Relaxed structures: R-3c Zr3O(0001) on Cmc21 Mg2PN3(100)

2 cells of Zr3O(0001) on 2 of Mg2PN3(100), with [1-210] along [010]; the film is strained by −0.1% and −4.1% in the plane and +1.8% along its normal. The learned potential PET-MAD placed the film on the substrate, for up to three pairs of terminations. DFT then relaxed up to 6 Å on each side of the interface, with the rest of the substrate held and the rest of the film rigid, and the same atoms of each slab alone.

The interface (32 Mg, 48 N, 10 O, 16 P and 30 Zr atoms), relaxed in r2SCAN+rVV10:
136
Lattice="0 5.6369 0 -9.3732 0 0 0 0 44.8" pbc="T T F"
Mg -6.992 1.897 6.628
Mg -2.306 1.897 6.628
Mg -9.336 3.744 6.629
Mg -4.649 3.744 6.629
N -4.902 1.73 6.732
N -0.215 1.73 6.732
N -7.245 3.909 6.733
N -2.558 3.909 6.733
N -7.603 0.615 8.123
N -2.916 0.615 8.123
P -9.27 0.933 8.099
P -4.583 0.933 8.099
P -6.926 4.706 8.101
P -2.24 4.706 8.101
N -5.26 5.025 8.123
N -0.573 5.025 8.123
N -4.918 1.713 9.488
N -0.231 1.713 9.488
N -7.262 3.925 9.488
N -2.575 3.925 9.488
Mg -7.039 1.876 9.717
Mg -2.352 1.876 9.717
Mg -4.696 3.761 9.715
Mg -0.009 3.761 9.715
Mg -4.694 0.936 11.39
Mg -0.007 0.936 11.39
Mg -7.037 4.701 11.39
Mg -2.35 4.701 11.39
N -7.266 1.11 11.613
N -2.58 1.11 11.613
N -4.923 4.527 11.613
N -0.237 4.527 11.613
P -6.929 1.905 12.975
P -2.243 1.905 12.975
N -5.267 2.199 12.975
N -0.58 2.199 12.975
N -7.61 3.438 12.975
N -2.923 3.438 12.975
P -9.273 3.732 12.975
P -4.586 3.732 12.975
N -7.266 1.11 14.338
N -2.58 1.11 14.338
N -4.923 4.527 14.338
N -0.237 4.527 14.338
Mg -4.694 0.936 14.561
Mg -0.007 0.936 14.561
Mg -7.037 4.701 14.561
Mg -2.35 4.701 14.561
Mg -7.037 1.882 16.24
Mg -2.35 1.882 16.24
Mg -4.694 3.755 16.24
Mg -0.007 3.755 16.24
N -4.923 1.709 16.462
N -0.237 1.709 16.462
N -7.266 3.928 16.462
N -2.58 3.928 16.462
N -7.61 0.62 17.825
N -2.923 0.62 17.825
P -9.273 0.913 17.825
P -4.586 0.913 17.825
P -6.929 4.724 17.825
P -2.243 4.724 17.825
N -5.267 5.017 17.825
N -0.58 5.017 17.825
N -4.923 1.709 19.188
N -0.237 1.709 19.188
N -7.266 3.928 19.188
N -2.58 3.928 19.188
Mg -7.015 1.887 19.412
Mg -2.378 1.873 19.421
Mg -9.372 3.754 19.416
Mg -4.71 3.761 19.428
Mg -9.292 0.946 21.038
Mg -2.296 4.71 21.05
Mg -4.769 0.922 21.133
Mg -7.08 4.689 21.13
N -7.216 1.138 21.346
N -2.641 1.056 21.3
N -5.003 4.498 21.336
N -0.171 4.58 21.341
N -0.566 2.208 22.503
N -2.92 3.412 22.535
P -2.217 1.911 22.593
P -9.264 3.72 22.695
P -4.57 3.713 22.674
P -6.957 1.908 22.761
N -5.282 2.185 22.784
N -7.602 3.462 22.759
N -2.413 1.158 24.02
Mg -0.209 0.868 24.07
N -7.447 1.091 24.087
N -0.363 4.414 24.079
N -4.704 4.555 24.067
Mg -2.443 4.694 24.108
Mg -4.53 1.038 24.348
Mg -6.871 4.675 24.381
Zr -7.895 1.285 26.302
Zr -2.227 1.608 26.323
Zr -4.102 4.024 26.333
Zr -0.479 4.162 26.283
Zr -5.134 1.147 27.165
Zr -6.878 4.01 27.24
O -2.159 3.391 27.781
O -6.938 0.399 28.194
Zr -2.284 5.248 29.093
Zr -0.702 2.386 29.273
Zr -3.733 2.527 29.256
Zr -6.919 2.251 29.43
Zr -8.578 5.269 29.388
Zr -5.411 5.127 29.577
O -0.79 0.474 30.635
O -5.37 3.223 30.716
Zr -2.298 1.305 32.001
Zr -8.561 1.385 32.027
Zr -5.398 1.387 31.974
Zr -6.984 4.123 32.001
Zr -3.875 4.203 32.027
Zr -0.712 4.205 31.974
O -3.862 0.439 33.32
O -8.548 3.257 33.32
Zr -3.85 2.318 34.584
Zr -0.747 2.409 34.632
Zr -8.537 5.136 34.584
Zr -5.433 5.228 34.632
Zr -7.017 2.31 34.654
Zr -2.33 5.129 34.654
O -7.014 0.445 35.9
O -2.328 3.263 35.9
Zr -8.621 1.298 37.195
Zr -2.317 1.359 37.152
Zr -3.934 4.117 37.195
Zr -7.003 4.178 37.152
Zr -5.471 1.43 37.254
Zr -0.784 4.248 37.254
O -0.808 0.429 38.233
O -5.495 3.248 38.233

The strained slab of R-3c Zr3O(0001) alone (10 O and 30 Zr atoms), relaxed in r2SCAN+rVV10:
40
Lattice="0 5.6369 0 -9.3732 0 0 0 0 25.6" pbc="T T F"
Zr -8.474 1.346 7.062
Zr -5.343 1.314 7.087
Zr -2.226 1.425 7.129
Zr -0.656 4.133 7.087
Zr -6.913 4.244 7.129
Zr -3.787 4.164 7.062
O -6.908 0.467 8.398
O -2.221 3.285 8.398
Zr -6.91 2.354 9.604
Zr -2.224 5.173 9.604
Zr -0.701 2.335 9.703
Zr -3.82 2.431 9.657
Zr -8.506 5.249 9.657
Zr -5.388 5.153 9.703
O -0.702 0.456 10.982
O -5.388 3.275 10.982
Zr -2.278 1.317 12.314
Zr -8.541 1.397 12.34
Zr -5.379 1.399 12.287
Zr -6.964 4.136 12.314
Zr -3.855 4.215 12.34
Zr -0.692 4.218 12.287
O -3.842 0.451 13.633
O -8.528 3.27 13.633
Zr -3.831 2.33 14.897
Zr -0.727 2.422 14.945
Zr -8.517 5.149 14.897
Zr -5.413 5.24 14.945
Zr -6.997 2.323 14.967
Zr -2.311 5.141 14.967
O -6.994 0.457 16.213
O -2.308 3.275 16.213
Zr -8.601 1.311 17.508
Zr -2.297 1.371 17.465
Zr -3.915 4.129 17.508
Zr -6.983 4.19 17.465
Zr -5.451 1.442 17.567
Zr -0.764 4.261 17.567
O -0.789 0.442 18.546
O -5.475 3.26 18.546

The interface (32 Mg, 48 N, 10 O, 16 P and 30 Zr atoms), relaxed in r2SCAN+rVV10:
136
Lattice="0 5.6369 0 -9.3732 0 0 0 0 44.8" pbc="T T F"
Mg -6.992 1.897 7.005
Mg -2.306 1.897 7.005
Mg -9.336 3.744 7.006
Mg -4.649 3.744 7.006
N -4.902 1.73 7.109
N -0.215 1.73 7.109
N -7.245 3.909 7.11
N -2.558 3.909 7.11
N -7.603 0.615 8.499
N -2.916 0.615 8.499
P -9.27 0.933 8.475
P -4.583 0.933 8.475
P -6.926 4.706 8.477
P -2.24 4.706 8.477
N -5.26 5.025 8.5
N -0.573 5.025 8.5
N -4.918 1.713 9.865
N -0.231 1.713 9.865
N -7.262 3.925 9.865
N -2.575 3.925 9.865
Mg -7.039 1.876 10.093
Mg -2.352 1.876 10.093
Mg -4.696 3.761 10.091
Mg -0.009 3.761 10.091
Mg -4.694 0.936 11.767
Mg -0.007 0.936 11.767
Mg -7.037 4.701 11.767
Mg -2.35 4.701 11.767
N -7.266 1.11 11.989
N -2.58 1.11 11.989
N -4.923 4.527 11.989
N -0.237 4.527 11.989
P -6.929 1.905 13.352
P -2.243 1.905 13.352
N -5.267 2.199 13.352
N -0.58 2.199 13.352
N -7.61 3.438 13.352
N -2.923 3.438 13.352
P -9.273 3.732 13.352
P -4.586 3.732 13.352
N -7.266 1.11 14.715
N -2.58 1.11 14.715
N -4.923 4.527 14.715
N -0.237 4.527 14.715
Mg -4.694 0.936 14.937
Mg -0.007 0.936 14.937
Mg -7.037 4.701 14.937
Mg -2.35 4.701 14.937
Mg -7.037 1.882 16.616
Mg -2.35 1.882 16.616
Mg -4.694 3.755 16.616
Mg -0.007 3.755 16.616
N -4.923 1.709 16.839
N -0.237 1.709 16.839
N -7.266 3.928 16.839
N -2.58 3.928 16.839
N -7.61 0.62 18.202
N -2.923 0.62 18.202
P -9.273 0.913 18.202
P -4.586 0.913 18.202
P -6.929 4.724 18.202
P -2.243 4.724 18.202
N -5.267 5.017 18.202
N -0.58 5.017 18.202
N -4.923 1.709 19.565
N -0.237 1.709 19.565
N -7.266 3.928 19.565
N -2.58 3.928 19.565
Mg -7.012 1.891 19.791
Mg -2.387 1.873 19.814
Mg -4.69 3.751 19.768
Mg -0.017 3.764 19.796
Mg -9.295 0.971 21.419
Mg -4.777 0.941 21.537
Mg -7.047 4.697 21.456
Mg -2.344 4.739 21.455
N -4.965 4.486 21.633
N -2.671 1.108 21.729
N -0.204 4.618 21.701
N -7.197 1.133 21.756
N -0.575 2.255 22.874
P -2.226 1.966 23.017
N -2.931 3.472 23.005
P -4.593 3.789 23.04
P -6.941 1.956 23.141
N -7.62 3.486 23.065
P -9.285 3.771 23.054
N -5.281 2.242 23.206
N -4.841 4.717 24.323
Mg -0.189 0.9 24.4
N -0.356 4.487 24.434
N -7.436 1.168 24.503
N -2.376 1.229 24.465
Mg -2.485 4.698 24.642
Mg -6.906 4.76 24.56
Mg -4.487 1.063 24.754
O -7.632 3.648 26.055
O -3.756 0.427 26.519
Zr -7.841 1.625 26.655
Zr -0.132 4.486 26.729
Zr -1.885 1.459 26.831
Zr -6.372 4.182 27.57
Zr -3.312 4.292 27.557
Zr -5.015 1.371 27.819
O -0.166 0.771 28.311
O -4.867 3.32 28.868
Zr -0.176 2.592 29.649
Zr -7.982 5.534 29.675
Zr -1.629 5.366 29.816
Zr -3.23 2.509 30.068
Zr -4.859 5.219 30.086
Zr -6.456 2.501 30.172
O -1.637 3.46 31.219
O -6.467 0.571 31.308
Zr -7.944 1.542 32.632
Zr -4.834 1.462 32.605
Zr -1.733 1.544 32.579
Zr -0.148 4.28 32.605
Zr -6.42 4.362 32.579
Zr -3.257 4.36 32.632
O -3.261 0.602 33.923
O -7.948 3.42 33.923
Zr -3.272 2.48 35.188
Zr -6.368 2.569 35.222
Zr -7.959 5.299 35.188
Zr -1.682 5.387 35.222
Zr -0.103 2.469 35.268
Zr -4.789 5.288 35.268
O -0.103 0.607 36.491
O -4.79 3.426 36.491
Zr -7.908 1.466 37.837
Zr -4.778 1.539 37.777
Zr -3.222 4.285 37.837
Zr -0.091 4.357 37.777
Zr -1.669 1.475 37.86
Zr -6.356 4.293 37.86

The strained slab of R-3c Zr3O(0001) alone (10 O and 30 Zr atoms), relaxed in r2SCAN+rVV10:
40
Lattice="0 5.6369 0 -9.3732 0 0 0 0 25.6" pbc="T T F"
O -3.385 0.664 7.006
O -8.072 3.482 7.006
Zr -1.802 1.486 8.048
Zr -8.06 1.661 7.969
Zr -6.488 4.305 8.048
Zr -3.373 4.479 7.969
Zr -4.884 1.601 8.113
Zr -0.197 4.42 8.113
O -0.205 0.681 9.367
O -4.892 3.499 9.367
Zr -3.296 2.644 10.615
Zr -0.187 2.56 10.595
Zr -4.874 5.378 10.595
Zr -7.983 5.463 10.614
Zr -6.425 2.561 10.692
Zr -1.739 5.38 10.692
O -6.414 0.671 11.958
O -1.728 3.49 11.958
Zr -4.843 1.534 13.289
Zr -7.953 1.613 13.315
Zr -1.742 1.616 13.262
Zr -6.429 4.434 13.262
Zr -3.266 4.432 13.315
Zr -0.156 4.352 13.289
O -3.27 0.673 14.606
O -7.957 3.492 14.606
Zr -6.377 2.64 15.905
Zr -3.281 2.552 15.872
Zr -7.968 5.37 15.872
Zr -1.69 5.459 15.905
Zr -0.111 2.541 15.951
Zr -4.798 5.359 15.951
O -0.112 0.679 17.174
O -4.799 3.497 17.174
Zr -7.917 1.538 18.521
Zr -1.678 1.546 18.544
Zr -4.787 1.61 18.46
Zr -6.365 4.365 18.544
Zr -3.23 4.356 18.521
Zr -0.1 4.429 18.46
